Relaxed point defects in ZnAgGaTe3 (I-42d)

Each is one defect in a periodic cell, named by the atoms that it adds and removes. Nearby atoms may have rearranged, and its site needn't be the most stable one. Unless it was free, the lattice is the bulk crystal's, which may come from another functional.

One Ag vacancy (Ag15Ga16Te48Zn16), relaxed in r2SCAN+rVV10:
95
Lattice="0 -12.4628 0 -12.4628 18.6942 0 3.1157 21.8099 -18.1894" pbc="T T T"
Te 1.607 10.987 -16.738
Te 1.623 17.215 -16.723
Te -1.606 20.172 -16.74
Te -4.621 23.447 -16.727
Te -7.842 26.399 -16.727
Te -1.622 26.404 -16.725
Te -4.616 29.688 -16.743
Te -7.846 32.627 -16.74
Ag -0.002 15.58 -15.231
Ga -3.109 18.696 -15.153
Ag -6.235 21.8 -15.234
Ag 0.002 21.808 -15.234
Ag -6.229 28.052 -15.243
Ga -9.338 24.922 -15.136
Ga -3.122 24.924 -15.142
Ga -9.354 31.16 -15.148
Te 1.621 7.791 -13.637
Te -1.61 10.907 -13.635
Te 1.618 14.028 -13.628
Te -1.624 17.132 -13.632
Te -4.603 20.255 -13.635
Te -7.844 23.355 -13.625
Te -4.626 26.485 -13.637
Te -7.854 29.599 -13.642
Ga -3.135 15.582 -12.115
Ag -6.238 18.701 -12.051
Ga -9.346 21.809 -12.094
Ga -3.098 21.808 -12.115
Ga -9.347 28.043 -12.111
Ag 0.005 6.226 -12.045
Ag 0.004 12.465 -12.032
Ag -6.236 24.926 -12.031
Te 1.622 4.616 -10.522
Te -1.594 7.867 -10.534
Te -4.612 10.822 -10.545
Te 1.613 10.824 -10.537
Te -1.62 14.106 -10.545
Te -4.64 17.061 -10.535
Te -7.852 20.308 -10.522
Te -7.844 26.567 -10.537
Zn 0.007 3.117 -9.073
Zn -3.117 6.232 -9.085
Zn -3.116 12.463 -9.062
Zn -6.239 21.81 -9.073
Zn 0.055 9.293 -9.026
Zn -6.286 15.634 -9.026
Zn -9.298 18.625 -9.01
Zn -9.396 24.997 -9.01
Te -1.461 4.752 -7.615
Te -4.771 7.712 -7.614
Te -7.709 10.981 -7.622
Te -1.466 10.955 -7.623
Te -4.766 13.971 -7.623
Te -10.985 20.176 -7.622
Te -7.831 17.056 -7.465
Te -10.864 26.564 -7.465
Ag -3.109 3.119 -6.135
Ga -6.281 6.182 -6.08
Ga 0.05 6.281 -6.081
Ag -3.121 9.343 -6.135
Ag -9.346 21.809 -6.138
Ga 0.051 -0.058 -6.01
Ga -6.281 12.521 -6.01
Te -7.966 14.069 -4.728
Te -10.725 17.087 -4.73
Te -1.538 1.478 -4.558
Te -4.692 10.983 -4.559
Te -4.692 4.717 -4.541
Te -7.782 7.726 -4.543
Te -1.537 7.745 -4.54
Te -10.912 10.967 -4.546
Ag 0.098 -3.02 -3.059
Ga -3.115 0 -3.059
Ag -6.327 3.023 -3.058
Ga -9.379 6.183 -3.11
Ga -3.115 6.231 -3.076
Ga -9.315 12.511 -3.11
Ag -0.005 3.114 -2.96
Ag -6.226 9.35 -2.959
Te -1.643 -7.728 -1.472
Te -1.611 -1.511 -1.504
Te -4.619 1.511 -1.505
Te -7.862 4.721 -1.498
Te -10.821 7.706 -1.493
Te -4.585 7.728 -1.472
Te -7.874 10.987 -1.494
Te -10.83 13.973 -1.499
Zn -3.094 -3.115 -0.023
Zn -6.231 0.004 -0.016
Zn 0 -0.004 -0.014
Zn -9.346 3.115 -0.031
Zn -3.135 3.115 -0.024
Zn -6.24 6.223 -0.025
Zn -9.348 9.348 -0.043
Zn -12.452 12.472 -0.024
